Relaxed structures: P-31c Ti6O(0001) on R-3m SrSn2As2(0001)

3 cells of Ti6O(0001) on 4 of SrSn2As2(0001), with [01-10] along [1-210]; the film is strained by −4.2% and −4.2% in the plane and +2.2% along its normal. The learned potential PET-MAD placed the film on the substrate, for up to three pairs of terminations. DFT then relaxed up to 6 Å on each side of the interface, with the rest of the substrate held and the rest of the film rigid, and the same atoms of each slab alone.

The interface (16 As, 9 O, 16 Sn, 8 Sr and 54 Ti atoms), relaxed in r2SCAN+rVV10:
103
Lattice="8.4595 0 0 -4.2298 7.3261 0 0 0 44.8" pbc="T T F"
Sn -0.001 2.445 6.961
Sn 4.229 2.445 6.961
Sn -2.116 6.108 6.961
Sn 2.114 6.108 6.961
As 0 0.004 8.348
As 4.229 0.004 8.348
As -2.115 3.667 8.348
As 2.115 3.667 8.348
Sr 2.114 1.225 10.278
Sr 6.344 1.225 10.278
Sr -0.001 4.888 10.278
Sr 4.229 4.888 10.278
As 0 2.442 12.251
As 4.23 2.442 12.251
As -2.115 6.105 12.251
As 2.115 6.105 12.251
Sn 0 0 13.607
Sn 4.23 0 13.607
Sn -2.115 3.663 13.607
Sn 2.115 3.663 13.607
Sn 2.115 1.221 15.845
Sn 6.345 1.221 15.845
Sn 0 4.884 15.845
Sn 4.23 4.884 15.845
As 0 2.442 17.201
As 4.23 2.442 17.201
As -2.115 6.105 17.201
As 2.115 6.105 17.201
Sr -2.11 3.657 19.146
Sr 2.125 3.661 19.145
Sr 4.235 7.313 19.146
Sr 0.005 7.321 19.155
As 2.094 1.228 21.132
As 6.357 1.225 21.136
As -0.006 4.865 21.136
As 4.233 4.873 21.153
Sn 4.221 2.34 22.447
Sn -2.045 6.156 22.447
Sn 1.958 6.187 22.502
Sn 0 2.44 22.787
Ti 4.19 4.895 24.135
Ti 2.793 2.491 24.931
Ti 5.679 2.473 24.948
Ti -1.427 4.817 24.942
Ti -2.893 7.301 24.935
Ti -0.016 7.323 24.941
Ti 7.102 0.02 24.963
Ti 1.403 4.802 24.96
Ti 0.037 2.406 25.36
Ti 4.252 3.286 27.14
Ti -2.85 5.644 27.139
Ti 2.818 5.681 27.133
Ti 2.789 0.818 27.165
Ti 5.648 0.809 27.185
Ti -0.003 5.676 27.185
Ti -1.413 3.247 27.345
Ti 0.014 0.744 27.365
Ti 1.465 3.257 27.36
O 1.445 1.595 28.549
O 5.609 4.074 28.49
O 1.397 6.505 28.452
Ti 1.395 4.892 29.749
Ti 4.216 4.882 29.727
Ti 2.801 7.305 29.747
Ti 0.026 2.42 29.812
Ti 2.84 2.414 29.788
Ti 5.637 2.442 29.761
Ti -1.42 4.858 29.759
Ti -2.801 7.302 29.79
Ti 0.013 7.313 29.763
Ti -0.011 0.809 32.059
Ti 2.82 0.793 32.061
Ti 5.647 0.811 32.061
Ti -1.409 3.235 32.061
Ti 1.417 3.253 32.061
Ti 4.219 3.251 32.059
Ti -2.813 5.695 32.061
Ti -0.011 5.694 32.059
Ti 2.82 5.677 32.061
O 7.049 1.617 33.316
O 2.819 4.059 33.316
O -1.411 6.501 33.316
Ti -0.008 2.428 34.562
Ti 2.816 2.434 34.559
Ti 5.643 2.429 34.556
Ti -1.413 4.876 34.559
Ti 1.414 4.871 34.556
Ti 4.222 4.87 34.562
Ti -2.816 7.313 34.556
Ti -0.007 7.312 34.562
Ti 2.817 7.318 34.559
Ti 0.018 0.809 36.832
Ti 2.798 0.814 36.834
Ti 5.638 0.783 36.833
Ti 1.408 3.225 36.833
Ti -1.432 3.256 36.834
Ti 4.248 3.252 36.832
Ti -2.822 5.668 36.833
Ti 0.018 5.694 36.832
Ti 2.798 5.698 36.834
O 1.407 1.617 37.88
O 5.637 4.059 37.88
O 1.407 6.502 37.88

The strained slab of P-31c Ti6O(0001) alone (9 O and 54 Ti atoms), relaxed in r2SCAN+rVV10:
63
Lattice="8.4595 0 0 -4.2298 7.3261 0 0 0 25.92" pbc="T T F"
Ti 7.053 0.01 6.518
Ti -0.02 2.428 6.538
Ti 5.609 2.404 6.516
Ti 2.823 2.45 6.519
Ti 1.379 4.845 6.515
Ti -1.405 4.896 6.516
Ti 4.209 4.868 6.54
Ti -2.852 7.286 6.514
Ti -0.02 7.311 6.539
Ti 2.786 0.803 8.736
Ti -1.443 3.247 8.736
Ti 2.786 5.688 8.736
Ti 0.003 0.799 8.76
Ti 5.63 0.781 8.756
Ti 1.4 3.223 8.757
Ti 4.233 3.24 8.761
Ti -2.83 5.664 8.755
Ti 0.003 5.683 8.761
O 1.4 1.608 10.034
O 5.63 4.05 10.034
O 1.401 6.492 10.034
Ti 0.001 2.422 11.303
Ti 2.811 2.408 11.298
Ti 5.638 2.427 11.299
Ti -1.418 4.851 11.297
Ti 1.408 4.869 11.299
Ti 4.23 4.864 11.303
Ti -2.822 7.311 11.299
Ti 0.001 7.306 11.303
Ti 2.811 7.293 11.298
Ti -0.02 0.8 13.593
Ti 2.811 0.783 13.595
Ti 5.637 0.801 13.596
Ti -1.419 3.225 13.595
Ti 1.408 3.243 13.596
Ti 4.21 3.242 13.593
Ti -2.822 5.685 13.596
Ti -0.02 5.684 13.593
Ti 2.811 5.667 13.595
O 7.039 1.608 14.851
O 2.81 4.05 14.851
O -1.42 6.492 14.851
Ti -0.017 2.419 16.096
Ti 2.807 2.424 16.093
Ti 5.634 2.42 16.091
Ti -1.422 4.866 16.093
Ti 1.404 4.862 16.091
Ti 4.213 4.861 16.096
Ti -2.825 7.304 16.091
Ti -0.017 7.303 16.096
Ti 2.807 7.308 16.093
Ti 0.009 0.8 18.366
Ti 2.789 0.804 18.369
Ti 5.629 0.774 18.367
Ti -1.441 3.247 18.369
Ti 1.399 3.216 18.367
Ti 4.239 3.242 18.366
Ti -2.831 5.658 18.367
Ti 0.009 5.684 18.366
Ti 2.789 5.689 18.369
O 1.398 1.608 19.414
O 5.628 4.05 19.414
O 1.398 6.492 19.414

The interface (16 As, 9 O, 16 Sn, 8 Sr and 54 Ti atoms), relaxed in r2SCAN+rVV10:
103
Lattice="8.4595 0 0 -4.2298 7.3261 0 0 0 43.2" pbc="T T F"
Sn -0.001 2.445 6.567
Sn 4.229 2.445 6.567
Sn -2.116 6.108 6.567
Sn 2.114 6.108 6.567
As 0 0.004 7.954
As 4.229 0.004 7.954
As -2.115 3.667 7.954
As 2.115 3.667 7.954
Sr 2.114 1.225 9.884
Sr 6.344 1.225 9.884
Sr -0.001 4.888 9.884
Sr 4.229 4.888 9.884
As 0 2.442 11.857
As 4.23 2.442 11.857
As -2.115 6.105 11.857
As 2.115 6.105 11.857
Sn 0 0 13.213
Sn 4.23 0 13.213
Sn -2.115 3.663 13.213
Sn 2.115 3.663 13.213
Sn 2.115 1.221 15.451
Sn 6.345 1.221 15.451
Sn 0 4.884 15.451
Sn 4.23 4.884 15.451
As 0 2.442 16.807
As 4.23 2.442 16.807
As -2.115 6.105 16.807
As 2.115 6.105 16.807
Sr -4.224 7.319 18.732
Sr -2.028 3.59 18.779
Sr 2.144 3.766 18.767
Sr -0.092 7.289 18.768
As 6.213 1.018 20.677
As 2.013 1.437 20.671
As 4.474 4.857 20.669
As 0.013 4.884 21.06
Sn 4.202 2.438 22.024
Sn -0.33 2.24 22.176
Sn 2.469 5.924 22.172
Sn -2.134 6.501 22.161
O 5.526 0.042 23.779
O 1.49 2.551 23.772
O 5.663 4.78 23.782
Ti 1.416 0.838 24.737
Ti 7.043 0.818 24.757
Ti 4.234 5.702 24.757
Ti 4.219 0.812 24.881
Ti 0.04 3.285 24.896
Ti 2.821 3.281 24.895
Ti 5.658 3.257 24.886
Ti -1.416 5.668 24.9
Ti 1.38 5.731 24.9
Ti -0.014 1.641 27.074
Ti 2.796 1.632 27.1
Ti 5.655 1.621 27.104
Ti -1.413 4.067 27.148
Ti 1.42 4.086 27.149
Ti 4.246 4.112 27.107
Ti -2.816 6.546 27.079
Ti -0.005 6.537 27.145
Ti 2.831 6.508 27.082
O 2.81 0.015 28.376
O -1.405 2.438 28.377
O 2.831 4.901 28.378
Ti 1.419 0.822 29.642
Ti 4.224 0.823 29.645
Ti 7.049 0.833 29.646
Ti -0.006 3.265 29.645
Ti 2.819 3.275 29.646
Ti 5.649 3.264 29.642
Ti -1.41 5.717 29.646
Ti 1.419 5.706 29.642
Ti 4.224 5.707 29.645
Ti 0.009 1.645 31.936
Ti 2.814 1.643 31.935
Ti 5.642 1.631 31.938
Ti -1.416 4.085 31.935
Ti 1.413 4.073 31.938
Ti 4.239 4.088 31.936
Ti -2.817 6.515 31.938
Ti 0.01 6.529 31.936
Ti 2.814 6.527 31.935
O 5.644 0.011 33.194
O 1.414 2.453 33.194
O -2.816 4.895 33.194
Ti 1.407 0.831 34.428
Ti 4.237 0.819 34.421
Ti 7.044 0.821 34.43
Ti 0.007 3.261 34.421
Ti 2.814 3.263 34.43
Ti 5.636 3.273 34.428
Ti -1.416 5.705 34.43
Ti 1.407 5.715 34.428
Ti 4.237 5.703 34.421
Ti -0.003 1.634 36.697
Ti 2.833 1.627 36.689
Ti 5.639 1.642 36.693
Ti -1.397 4.069 36.689
Ti 1.409 4.084 36.693
Ti 4.227 4.076 36.697
Ti -2.82 6.527 36.693
Ti -0.003 6.518 36.697
Ti 2.833 6.511 36.689

The strained slab of P-31c Ti6O(0001) alone (9 O and 54 Ti atoms), relaxed in r2SCAN+rVV10:
63
Lattice="8.4595 0 0 -4.2298 7.3261 0 0 0 25.92" pbc="T T F"
O 5.647 0.002 6.502
O 1.417 2.444 6.502
O -2.813 4.886 6.502
Ti 1.405 0.834 7.544
Ti 4.252 0.812 7.535
Ti 7.036 0.816 7.548
Ti 0.022 3.254 7.535
Ti 2.806 3.258 7.548
Ti 5.635 3.276 7.544
Ti -1.423 5.7 7.548
Ti 1.405 5.718 7.544
Ti 4.252 5.696 7.535
Ti 2.807 1.625 9.803
Ti 5.644 1.633 9.807
Ti -0.01 1.653 9.805
Ti -1.423 4.067 9.803
Ti 1.415 4.075 9.807
Ti 4.22 4.095 9.805
Ti -2.815 6.517 9.807
Ti -0.01 6.537 9.805
Ti 2.807 6.509 9.803
O 2.814 0.01 11.076
O -1.416 2.452 11.076
O 2.814 4.894 11.076
Ti 1.411 0.823 12.342
Ti 4.216 0.823 12.345
Ti 7.041 0.834 12.347
Ti -0.014 3.265 12.345
Ti 2.811 3.276 12.347
Ti 5.641 3.265 12.342
Ti -1.418 5.718 12.347
Ti 1.411 5.707 12.342
Ti 4.216 5.707 12.345
Ti 0.001 1.646 14.636
Ti 2.806 1.644 14.635
Ti 5.634 1.632 14.638
Ti -1.424 4.086 14.635
Ti 1.405 4.074 14.638
Ti 4.231 4.088 14.636
Ti -2.825 6.516 14.638
Ti 0.002 6.53 14.636
Ti 2.806 6.528 14.635
O 5.636 0.012 15.895
O 1.406 2.454 15.895
O -2.824 4.896 15.895
Ti 1.399 0.832 17.129
Ti 4.229 0.82 17.122
Ti 7.036 0.822 17.13
Ti -0.001 3.262 17.122
Ti 2.806 3.264 17.13
Ti 5.628 3.274 17.129
Ti -1.424 5.706 17.13
Ti 1.399 5.716 17.129
Ti 4.229 5.704 17.122
Ti -0.011 1.635 19.398
Ti 2.825 1.627 19.389
Ti 5.631 1.643 19.393
Ti -1.405 4.07 19.389
Ti 1.401 4.085 19.393
Ti 4.219 4.077 19.398
Ti -2.828 6.527 19.393
Ti -0.011 6.519 19.398
Ti 2.825 6.512 19.389
